Relaxed crystal structures

CoZnPF (I4/mmm), relaxed in r2SCAN+rVV10:
{"group": "I4/mmm", "cell": {"a": 2.835, "c": 25.74}, "sites": [["Co", "4e", 0, 0, 0.216], ["Zn", "4e", 0, 0, 0.4101], ["P", "4e", 0, 0, 0.3194], ["F", "4e", 0, 0, 0.0564]]}

CoZnPF (P4/nmm), relaxed in r2SCAN+rVV10:
{"group": "P4/nmm", "origin": 2, "cell": {"a": 3.588, "c": 9.281}, "sites": [["F", "2a", 0.75, 0.25, 0], ["Co", "2b", 0.75, 0.25, 0.5], ["Zn", "2c", 0.25, 0.25, 0.1238], ["P", "2c", 0.25, 0.25, 0.368]]}

CoZnPF (Pnma), relaxed in r2SCAN+rVV10:
{"group": "Pnma", "cell": {"a": 4.416, "b": 2.865, "c": 16.243}, "sites": [["Co", "4c", 1.1619, 0.25, 0.2857], ["P", "4c", 0.2981, 0.75, 0.1827], ["Zn", "4c", -0.1261, 0.75, 0.0901], ["F", "4c", 0.238, 0.75, 0.9856]]}

CoZnPF (Cmc21), relaxed in r2SCAN+rVV10:
{"group": "Cmc2_1", "cell": {"a": 3.159, "b": 37.024, "c": 4.97}, "sites": [["Co", "4a", 0, 0.507, 0.999], ["P", "4a", 0, 0.0259, 0.6854], ["P", "4a", 0, 0.5509, 0.301], ["Co", "4a", 0, 0.0651, -0.0005], ["Co", "4a", 0, 0.0818, 0.5112], ["P", "4a", 0, 0.6015, 0.823], ["Zn", "4a", 0, 0.1292, 0.1571], ["Zn", "4a", 0, 0.655, 0.5302], ["F", "4a", 0, 0.1805, 0.7451], ["F", "4a", 0, 0.6978, 0.243], ["Zn", "4a", 0, 0.2203, 0.035], ["F", "4a", 0, 0.7423, 0.834]]}

CoZnPF (Cmc21), relaxed in r2SCAN+rVV10:
{"group": "Cmc2_1", "cell": {"a": 3.191, "b": 109.731, "c": 4.956}, "sites": [["Co", "4a", 0, 0.0025, 0.4943], ["P", "4a", 0, 0.5087, 0.8031], ["P", "4a", 0, 0.0167, 0.1858], ["Co", "4a", 0, 0.5229, 0.4942], ["Co", "4a", 0, 0.528, -0.0056], ["P", "4a", 0, 0.0342, 0.6855], ["P", "4a", 0, 0.5422, 0.303], ["Co", "4a", 0, 0.0483, -0.0058], ["Co", "4a", 0, 0.0534, 0.4942], ["P", "4a", 0, 0.5596, 0.8046], ["P", "4a", 0, 0.0677, 0.187], ["Co", "4a", 0, 0.5736, 0.4958], ["Co", "4a", 0, 0.5787, -0.0041], ["P", "4a", 0, 0.0849, 0.6813], ["P", "4a", 0, 0.5936, 0.2952], ["Co", "4a", 0, 0.0984, -0.0073], ["Co", "4a", 0, 0.1034, 0.5011], ["P", "4a", 0, 0.6101, 0.8196], ["Zn", "4a", 0, 0.1214, 0.1374], ["Zn", "4a", 0, 0.626, 0.5248], ["Zn", "4a", 0, 0.6426, 0.1813], ["Zn", "4a", 0, 0.1424, 0.749], ["Zn", "4a", 0, 0.1597, 0.3815], ["F", "4a", 0, 0.6692, 0.5535], ["F", "4a", 0, 0.1713, 0.0575], ["Zn", "4a", 0, 0.6803, 0.8797], ["F", "4a", 0, 0.1889, 0.7036], ["F", "4a", 0, 0.6915, 0.2001], ["Zn", "4a", 0, 0.2001, 0.3811], ["F", "4a", 0, 0.7087, 0.5612], ["F", "4a", 0, 0.2116, 0.0623], ["Zn", "4a", 0, 0.7201, 0.8808], ["F", "4a", 0, 0.2286, 0.6994], ["F", "4a", 0, 0.7315, 0.1992], ["Zn", "4a", 0, 0.24, 0.3809], ["F", "4a", 0, 0.7485, 0.5627]]}

CoZnPF (P21/c), relaxed in r2SCAN+rVV10:
{"group": "P2_1/c", "cell": {"a": 34.665, "b": 5.518, "c": 5, "beta": 93.78}, "sites": [["Co", "4e", 0.0235, 0.2004, 0.0117], ["Co", "4e", 0.0702, 0.7005, 0.5313], ["Co", "4e", 0.1173, 0.2013, 0.0551], ["Co", "4e", 0.1642, 0.6977, 0.5775], ["Co", "4e", 0.2075, 0.2017, 0.0852], ["Zn", "4e", 0.2625, 0.6714, 0.6111], ["Zn", "4e", 0.2716, 0.1918, 0.8064], ["Zn", "4e", 0.3217, 0.5508, 0.0365], ["Zn", "4e", 0.3938, 0.0733, 0.0885], ["Zn", "4e", 0.4625, 0.58, 0.1185], ["P", "4e", 0.0235, 0.581, 0.8194], ["P", "4e", 0.0707, 0.0815, 0.7243], ["P", "4e", 0.1176, 0.5823, 0.8618], ["P", "4e", 0.165, 0.077, 0.7646], ["P", "4e", 0.2109, 0.565, 0.9086], ["F", "4e", 0.3537, 0.6444, 0.7286], ["F", "4e", 0.3634, 0.1403, 0.7361], ["F", "4e", 0.4267, 0.1474, 0.424], ["F", "4e", 0.4297, 0.6478, 0.4238], ["F", "4e", 0.4941, 0.6418, 0.7895]]}
